Relaxed surfaces of Ir5Co19 (R-3m)

Miller indices refer to the conventional cell with roughly a = 5.2 Å, c = 73.6 Å. A slab's termination, or an adsorbate's site, needn't be the most stable one. Unless it was free, the lattice is the bulk crystal's, which may come from another functional.

A (0001) slab (76 Co and 20 Ir atoms), relaxed in r2SCAN:
96
Lattice="5.1552 0 0 -2.5776 4.4645 0 0 0 61.1743" pbc="T T F"
Ir 0 0 7.178
Ir 2.578 0 7.18
Ir -1.288 2.232 7.18
Ir 1.288 2.232 7.18
Co 0 1.486 9.273
Co 2.578 1.488 9.271
Co -1.29 3.721 9.273
Co 1.29 3.721 9.273
Co 0 0 11.259
Co 2.578 0.002 11.251
Co 1.29 2.231 11.251
Co 3.865 2.231 11.251
Co 1.294 0.747 13.249
Co 3.861 0.747 13.249
Co 0 2.976 13.231
Co 2.578 2.97 13.249
Co 0 1.511 15.228
Co -1.269 3.709 15.228
Co 1.269 3.709 15.228
Co 2.578 1.488 15.276
Co -1.267 2.245 17.234
Co 1.267 2.245 17.234
Co 0 4.439 17.234
Ir 0 0 17.284
Co 0 1.514 19.35
Ir 2.578 1.488 19.299
Co -1.267 3.708 19.35
Co 1.267 3.708 19.35
Co 0 0 21.308
Co -1.269 2.243 21.357
Co 1.269 2.243 21.357
Co 0 4.442 21.357
Co 1.284 0.741 23.334
Co 3.872 0.741 23.334
Co 2.578 2.982 23.334
Co 0 2.976 23.351
Co 0 1.487 25.337
Co 2.578 1.488 25.331
Co -1.29 3.721 25.337
Co 1.29 3.721 25.337
Co 0 0 27.289
Co 2.578 0.002 27.291
Co 1.291 2.231 27.291
Co 3.865 2.231 27.291
Ir 0 1.488 29.413
Ir 2.578 1.488 29.424
Ir -1.289 3.721 29.413
Ir 1.289 3.721 29.413
Ir 0 2.976 31.75
Ir 1.289 0.744 31.761
Ir 3.867 0.744 31.761
Ir 2.578 2.977 31.761
Co 0 0 33.885
Co -1.287 2.233 33.884
Co 1.287 2.233 33.884
Co 0 4.462 33.884
Co 1.288 0.744 35.837
Co 3.867 0.744 35.837
Co 0 2.976 35.843
Co 2.578 2.977 35.837
Co 0 1.482 37.841
Co 2.578 1.488 37.824
Co -1.294 3.723 37.841
Co 1.294 3.723 37.841
Co 2.578 0.022 39.818
Co 1.308 2.221 39.818
Co 3.847 2.221 39.818
Co 0 0 39.866
Co 1.311 0.757 41.825
Co 3.844 0.757 41.825
Co 2.578 2.951 41.825
Ir 0 2.976 41.875
Ir 0 0 43.891
Co 2.578 0.025 43.94
Co 1.311 2.22 43.94
Co 3.844 2.22 43.94
Co 1.308 0.755 45.947
Co 3.847 0.755 45.947
Co 0 2.976 45.898
Co 2.578 2.954 45.947
Co 0 1.495 47.926
Co 2.578 1.488 47.943
Co -1.283 3.717 47.926
Co 1.283 3.717 47.926
Co 0 0 49.916
Co -1.287 2.233 49.924
Co 1.287 2.233 49.924
Co 0 4.463 49.924
Co 1.287 0.743 51.902
Co 3.868 0.743 51.902
Co 0 2.976 51.903
Co 2.578 2.978 51.902
Ir 0 0 53.996
Ir 2.578 0 53.994
Ir -1.289 2.232 53.994
Ir 1.289 2.232 53.994

A (0001) slab with H added as an adsorbate (76 Co, 1 H and 20 Ir atoms, net moment 0.1 μB), relaxed in r2SCAN with the first 88 atoms held:
97
Lattice="5.1552 0 0 -2.5776 4.4645 0 0 0 61.1743" pbc="T T F"
Ir 0 0 5.928
Ir 2.578 0 5.93
Ir -1.288 2.232 5.93
Ir 1.288 2.232 5.93
Co 0 1.486 8.023
Co 2.578 1.488 8.021
Co -1.29 3.721 8.023
Co 1.29 3.721 8.023
Co 0 0 10.009
Co 2.578 0.002 10.001
Co 1.29 2.231 10.001
Co 3.865 2.231 10.001
Co 1.294 0.747 11.999
Co 3.861 0.747 11.999
Co 0 2.976 11.981
Co 2.578 2.97 11.999
Co 0 1.511 13.978
Co 2.578 1.488 14.026
Co -1.269 3.709 13.978
Co 1.269 3.709 13.978
Ir 0 0 16.034
Co -1.267 2.245 15.984
Co 1.267 2.245 15.984
Co 0 4.439 15.984
Ir 2.578 1.488 18.049
Co 0 1.514 18.1
Co -1.267 3.708 18.1
Co 1.267 3.708 18.1
Co 0 0 20.058
Co -1.269 2.243 20.107
Co 1.269 2.243 20.107
Co 0 4.442 20.107
Co 1.284 0.741 22.084
Co 3.872 0.741 22.084
Co 0 2.976 22.101
Co 2.578 2.982 22.084
Co 0 1.487 24.087
Co 2.578 1.488 24.081
Co -1.29 3.721 24.087
Co 1.29 3.721 24.087
Co 0 0 26.039
Co 2.578 0.002 26.041
Co 1.291 2.231 26.041
Co 3.865 2.231 26.041
Ir 0 1.488 28.163
Ir 2.578 1.488 28.174
Ir -1.289 3.721 28.163
Ir 1.289 3.721 28.163
Ir 1.289 0.744 30.511
Ir 3.867 0.744 30.511
Ir 0 2.976 30.5
Ir 2.578 2.977 30.511
Co 0 0 32.635
Co -1.287 2.233 32.634
Co 1.287 2.233 32.634
Co 0 4.462 32.634
Co 1.288 0.744 34.587
Co 3.867 0.744 34.587
Co 0 2.976 34.593
Co 2.578 2.977 34.587
Co 0 1.482 36.591
Co 2.578 1.488 36.574
Co -1.294 3.723 36.591
Co 1.294 3.723 36.591
Co 0 0 38.616
Co 2.578 0.022 38.568
Co 1.308 2.221 38.568
Co 3.847 2.221 38.568
Co 1.311 0.757 40.575
Co 3.844 0.757 40.575
Ir 0 2.976 40.625
Co 2.578 2.951 40.575
Ir 0 0 42.641
Co 2.578 0.025 42.69
Co 1.311 2.22 42.69
Co 3.844 2.22 42.69
Co 0 2.976 44.648
Co 1.308 0.755 44.697
Co 3.847 0.755 44.697
Co 2.578 2.954 44.697
Co 0 1.495 46.676
Co 2.578 1.488 46.693
Co -1.283 3.717 46.676
Co 1.283 3.717 46.676
Co 0 0 48.666
Co -1.287 2.233 48.674
Co 1.287 2.233 48.674
Co 0 4.463 48.674
Co 2.578 2.971 50.625
Co 1.259 0.748 50.656
Co 3.896 0.748 50.656
Co 0 2.957 50.655
Ir 2.578 0.011 52.637
Ir 1.315 2.259 52.776
Ir 3.84 2.259 52.776
Ir 2.578 4.445 52.874
H 0 1.478 53.858

A (0001) slab with H added as an adsorbate (76 Co, 1 H and 20 Ir atoms, net moment 0.8 μB), relaxed in r2SCAN with the first 88 atoms held:
97
Lattice="5.1552 0 0 -2.5776 4.4645 0 0 0 61.1743" pbc="T T F"
Ir 0 0 5.928
Ir 2.578 0 5.93
Ir -1.288 2.232 5.93
Ir 1.288 2.232 5.93
Co 0 1.486 8.023
Co 2.578 1.488 8.021
Co -1.29 3.721 8.023
Co 1.29 3.721 8.023
Co 0 0 10.009
Co 2.578 0.002 10.001
Co 1.29 2.231 10.001
Co 3.865 2.231 10.001
Co 1.294 0.747 11.999
Co 3.861 0.747 11.999
Co 0 2.976 11.981
Co 2.578 2.97 11.999
Co 0 1.511 13.978
Co 2.578 1.488 14.026
Co -1.269 3.709 13.978
Co 1.269 3.709 13.978
Ir 0 0 16.034
Co -1.267 2.245 15.984
Co 1.267 2.245 15.984
Co 0 4.439 15.984
Ir 2.578 1.488 18.049
Co 0 1.514 18.1
Co -1.267 3.708 18.1
Co 1.267 3.708 18.1
Co 0 0 20.058
Co -1.269 2.243 20.107
Co 1.269 2.243 20.107
Co 0 4.442 20.107
Co 1.284 0.741 22.084
Co 3.872 0.741 22.084
Co 0 2.976 22.101
Co 2.578 2.982 22.084
Co 0 1.487 24.087
Co 2.578 1.488 24.081
Co -1.29 3.721 24.087
Co 1.29 3.721 24.087
Co 0 0 26.039
Co 2.578 0.002 26.041
Co 1.291 2.231 26.041
Co 3.865 2.231 26.041
Ir 0 1.488 28.163
Ir 2.578 1.488 28.174
Ir -1.289 3.721 28.163
Ir 1.289 3.721 28.163
Ir 1.289 0.744 30.511
Ir 3.867 0.744 30.511
Ir 0 2.976 30.5
Ir 2.578 2.977 30.511
Co 0 0 32.635
Co -1.287 2.233 32.634
Co 1.287 2.233 32.634
Co 0 4.462 32.634
Co 1.288 0.744 34.587
Co 3.867 0.744 34.587
Co 0 2.976 34.593
Co 2.578 2.977 34.587
Co 0 1.482 36.591
Co 2.578 1.488 36.574
Co -1.294 3.723 36.591
Co 1.294 3.723 36.591
Co 0 0 38.616
Co 2.578 0.022 38.568
Co 1.308 2.221 38.568
Co 3.847 2.221 38.568
Co 1.311 0.757 40.575
Co 3.844 0.757 40.575
Ir 0 2.976 40.625
Co 2.578 2.951 40.575
Ir 0 0 42.641
Co 2.578 0.025 42.69
Co 1.311 2.22 42.69
Co 3.844 2.22 42.69
Co 0 2.976 44.648
Co 1.308 0.755 44.697
Co 3.847 0.755 44.697
Co 2.578 2.954 44.697
Co 0 1.495 46.676
Co 2.578 1.488 46.693
Co -1.283 3.717 46.676
Co 1.283 3.717 46.676
Co 0 0 48.666
Co -1.287 2.233 48.674
Co 1.287 2.233 48.674
Co 0 4.463 48.674
Co 3.867 0.744 50.642
Co 1.288 0.764 50.639
Co 0.017 2.966 50.642
Co 2.56 2.968 50.639
Ir 2.579 0.003 52.695
Ir 5.151 0.003 52.693
Ir 3.865 2.23 52.695
Ir 1.287 2.233 53.12
H 1.287 2.233 54.695

A (0001) slab (76 Co and 20 Ir atoms, net moment 0.4 μB), relaxed in r2SCAN with the first 88 atoms held:
96
Lattice="5.1552 0 0 -2.5776 4.4645 0 0 0 61.1743" pbc="T T F"
Ir 0 0 5.928
Ir 2.578 0 5.93
Ir -1.288 2.232 5.93
Ir 1.288 2.232 5.93
Co 0 1.486 8.023
Co 2.578 1.488 8.021
Co -1.29 3.721 8.023
Co 1.29 3.721 8.023
Co 0 0 10.009
Co 2.578 0.002 10.001
Co 1.29 2.231 10.001
Co 3.865 2.231 10.001
Co 1.294 0.747 11.999
Co 3.861 0.747 11.999
Co 0 2.976 11.981
Co 2.578 2.97 11.999
Co 0 1.511 13.978
Co 2.578 1.488 14.026
Co -1.269 3.709 13.978
Co 1.269 3.709 13.978
Ir 0 0 16.034
Co -1.267 2.245 15.984
Co 1.267 2.245 15.984
Co 0 4.439 15.984
Ir 2.578 1.488 18.049
Co 0 1.514 18.1
Co -1.267 3.708 18.1
Co 1.267 3.708 18.1
Co 0 0 20.058
Co -1.269 2.243 20.107
Co 1.269 2.243 20.107
Co 0 4.442 20.107
Co 1.284 0.741 22.084
Co 3.872 0.741 22.084
Co 0 2.976 22.101
Co 2.578 2.982 22.084
Co 0 1.487 24.087
Co 2.578 1.488 24.081
Co -1.29 3.721 24.087
Co 1.29 3.721 24.087
Co 0 0 26.039
Co 2.578 0.002 26.041
Co 1.291 2.231 26.041
Co 3.865 2.231 26.041
Ir 0 1.488 28.163
Ir 2.578 1.488 28.174
Ir -1.289 3.721 28.163
Ir 1.289 3.721 28.163
Ir 1.289 0.744 30.511
Ir 3.867 0.744 30.511
Ir 0 2.976 30.5
Ir 2.578 2.977 30.511
Co 0 0 32.635
Co -1.287 2.233 32.634
Co 1.287 2.233 32.634
Co 0 4.462 32.634
Co 1.288 0.744 34.587
Co 3.867 0.744 34.587
Co 0 2.976 34.593
Co 2.578 2.977 34.587
Co 0 1.482 36.591
Co 2.578 1.488 36.574
Co -1.294 3.723 36.591
Co 1.294 3.723 36.591
Co 0 0 38.616
Co 2.578 0.022 38.568
Co 1.308 2.221 38.568
Co 3.847 2.221 38.568
Co 1.311 0.757 40.575
Co 3.844 0.757 40.575
Ir 0 2.976 40.625
Co 2.578 2.951 40.575
Ir 0 0 42.641
Co 2.578 0.025 42.69
Co 1.311 2.22 42.69
Co 3.844 2.22 42.69
Co 0 2.976 44.648
Co 1.308 0.755 44.697
Co 3.847 0.755 44.697
Co 2.578 2.954 44.697
Co 0 1.495 46.676
Co 2.578 1.488 46.693
Co -1.283 3.717 46.676
Co 1.283 3.717 46.676
Co 0 0 48.666
Co -1.287 2.233 48.674
Co 1.287 2.233 48.674
Co 0 4.463 48.674
Co 3.868 0.743 50.636
Co 1.289 0.756 50.654
Co 0.013 2.969 50.656
Co 2.567 2.97 50.654
Ir 0 0 52.7
Ir 2.58 0 52.7
Ir -1.288 2.23 52.7
Ir 1.29 2.232 52.942

A (0001) slab with S added as an adsorbate (76 Co, 20 Ir and 1 S atoms, net moment 1 μB), relaxed in r2SCAN with the first 88 atoms held:
97
Lattice="5.1552 0 0 -2.5776 4.4645 0 0 0 61.1743" pbc="T T F"
Ir 0 0 5.928
Ir 2.578 0 5.93
Ir -1.288 2.232 5.93
Ir 1.288 2.232 5.93
Co 0 1.486 8.023
Co 2.578 1.488 8.021
Co -1.29 3.721 8.023
Co 1.29 3.721 8.023
Co 0 0 10.009
Co 2.578 0.002 10.001
Co 1.29 2.231 10.001
Co 3.865 2.231 10.001
Co 1.294 0.747 11.999
Co 3.861 0.747 11.999
Co 0 2.976 11.981
Co 2.578 2.97 11.999
Co 0 1.511 13.978
Co 2.578 1.488 14.026
Co -1.269 3.709 13.978
Co 1.269 3.709 13.978
Ir 0 0 16.034
Co -1.267 2.245 15.984
Co 1.267 2.245 15.984
Co 0 4.439 15.984
Ir 2.578 1.488 18.049
Co 0 1.514 18.1
Co -1.267 3.708 18.1
Co 1.267 3.708 18.1
Co 0 0 20.058
Co -1.269 2.243 20.107
Co 1.269 2.243 20.107
Co 0 4.442 20.107
Co 1.284 0.741 22.084
Co 3.872 0.741 22.084
Co 0 2.976 22.101
Co 2.578 2.982 22.084
Co 0 1.487 24.087
Co 2.578 1.488 24.081
Co -1.29 3.721 24.087
Co 1.29 3.721 24.087
Co 0 0 26.039
Co 2.578 0.002 26.041
Co 1.291 2.231 26.041
Co 3.865 2.231 26.041
Ir 0 1.488 28.163
Ir 2.578 1.488 28.174
Ir -1.289 3.721 28.163
Ir 1.289 3.721 28.163
Ir 1.289 0.744 30.511
Ir 3.867 0.744 30.511
Ir 0 2.976 30.5
Ir 2.578 2.977 30.511
Co 0 0 32.635
Co -1.287 2.233 32.634
Co 1.287 2.233 32.634
Co 0 4.462 32.634
Co 1.288 0.744 34.587
Co 3.867 0.744 34.587
Co 0 2.976 34.593
Co 2.578 2.977 34.587
Co 0 1.482 36.591
Co 2.578 1.488 36.574
Co -1.294 3.723 36.591
Co 1.294 3.723 36.591
Co 0 0 38.616
Co 2.578 0.022 38.568
Co 1.308 2.221 38.568
Co 3.847 2.221 38.568
Co 1.311 0.757 40.575
Co 3.844 0.757 40.575
Ir 0 2.976 40.625
Co 2.578 2.951 40.575
Ir 0 0 42.641
Co 2.578 0.025 42.69
Co 1.311 2.22 42.69
Co 3.844 2.22 42.69
Co 0 2.976 44.648
Co 1.308 0.755 44.697
Co 3.847 0.755 44.697
Co 2.578 2.954 44.697
Co 0 1.495 46.676
Co 2.578 1.488 46.693
Co -1.283 3.717 46.676
Co 1.283 3.717 46.676
Co 0 0 48.666
Co -1.287 2.233 48.674
Co 1.287 2.233 48.674
Co 0 4.463 48.674
Co 3.87 0.712 50.618
Co 0.036 2.997 50.623
Co 2.553 2.995 50.617
Co 1.293 0.745 50.672
Ir -1.289 2.232 52.567
Ir 2.536 4.44 52.831
Ir 1.289 2.279 52.857
Ir 0.041 4.441 52.866
S 1.268 0.737 54.533

A (0001) slab with S added as an adsorbate (76 Co, 20 Ir and 1 S atoms, net moment 0.9 μB), relaxed in r2SCAN with the first 88 atoms held:
97
Lattice="5.1552 0 0 -2.5776 4.4645 0 0 0 61.1743" pbc="T T F"
Ir 0 0 5.928
Ir 2.578 0 5.93
Ir -1.288 2.232 5.93
Ir 1.288 2.232 5.93
Co 0 1.486 8.023
Co 2.578 1.488 8.021
Co -1.29 3.721 8.023
Co 1.29 3.721 8.023
Co 0 0 10.009
Co 2.578 0.002 10.001
Co 1.29 2.231 10.001
Co 3.865 2.231 10.001
Co 1.294 0.747 11.999
Co 3.861 0.747 11.999
Co 0 2.976 11.981
Co 2.578 2.97 11.999
Co 0 1.511 13.978
Co 2.578 1.488 14.026
Co -1.269 3.709 13.978
Co 1.269 3.709 13.978
Ir 0 0 16.034
Co -1.267 2.245 15.984
Co 1.267 2.245 15.984
Co 0 4.439 15.984
Ir 2.578 1.488 18.049
Co 0 1.514 18.1
Co -1.267 3.708 18.1
Co 1.267 3.708 18.1
Co 0 0 20.058
Co -1.269 2.243 20.107
Co 1.269 2.243 20.107
Co 0 4.442 20.107
Co 1.284 0.741 22.084
Co 3.872 0.741 22.084
Co 0 2.976 22.101
Co 2.578 2.982 22.084
Co 0 1.487 24.087
Co 2.578 1.488 24.081
Co -1.29 3.721 24.087
Co 1.29 3.721 24.087
Co 0 0 26.039
Co 2.578 0.002 26.041
Co 1.291 2.231 26.041
Co 3.865 2.231 26.041
Ir 0 1.488 28.163
Ir 2.578 1.488 28.174
Ir -1.289 3.721 28.163
Ir 1.289 3.721 28.163
Ir 1.289 0.744 30.511
Ir 3.867 0.744 30.511
Ir 0 2.976 30.5
Ir 2.578 2.977 30.511
Co 0 0 32.635
Co -1.287 2.233 32.634
Co 1.287 2.233 32.634
Co 0 4.462 32.634
Co 1.288 0.744 34.587
Co 3.867 0.744 34.587
Co 0 2.976 34.593
Co 2.578 2.977 34.587
Co 0 1.482 36.591
Co 2.578 1.488 36.574
Co -1.294 3.723 36.591
Co 1.294 3.723 36.591
Co 0 0 38.616
Co 2.578 0.022 38.568
Co 1.308 2.221 38.568
Co 3.847 2.221 38.568
Co 1.311 0.757 40.575
Co 3.844 0.757 40.575
Ir 0 2.976 40.625
Co 2.578 2.951 40.575
Ir 0 0 42.641
Co 2.578 0.025 42.69
Co 1.311 2.22 42.69
Co 3.844 2.22 42.69
Co 0 2.976 44.648
Co 1.308 0.755 44.697
Co 3.847 0.755 44.697
Co 2.578 2.954 44.697
Co 0 1.495 46.676
Co 2.578 1.488 46.693
Co -1.283 3.717 46.676
Co 1.283 3.717 46.676
Co 0 0 48.666
Co -1.287 2.233 48.674
Co 1.287 2.233 48.674
Co 0 4.463 48.674
Co 1.324 0.744 50.646
Co 2.595 2.947 50.646
Co 0.007 2.972 50.604
Co 3.845 0.755 50.656
Ir -0.001 0.005 52.615
Ir 1.255 2.256 52.743
Ir -1.264 2.261 52.861
Ir -0.009 4.434 52.893
S 2.524 1.54 54.538
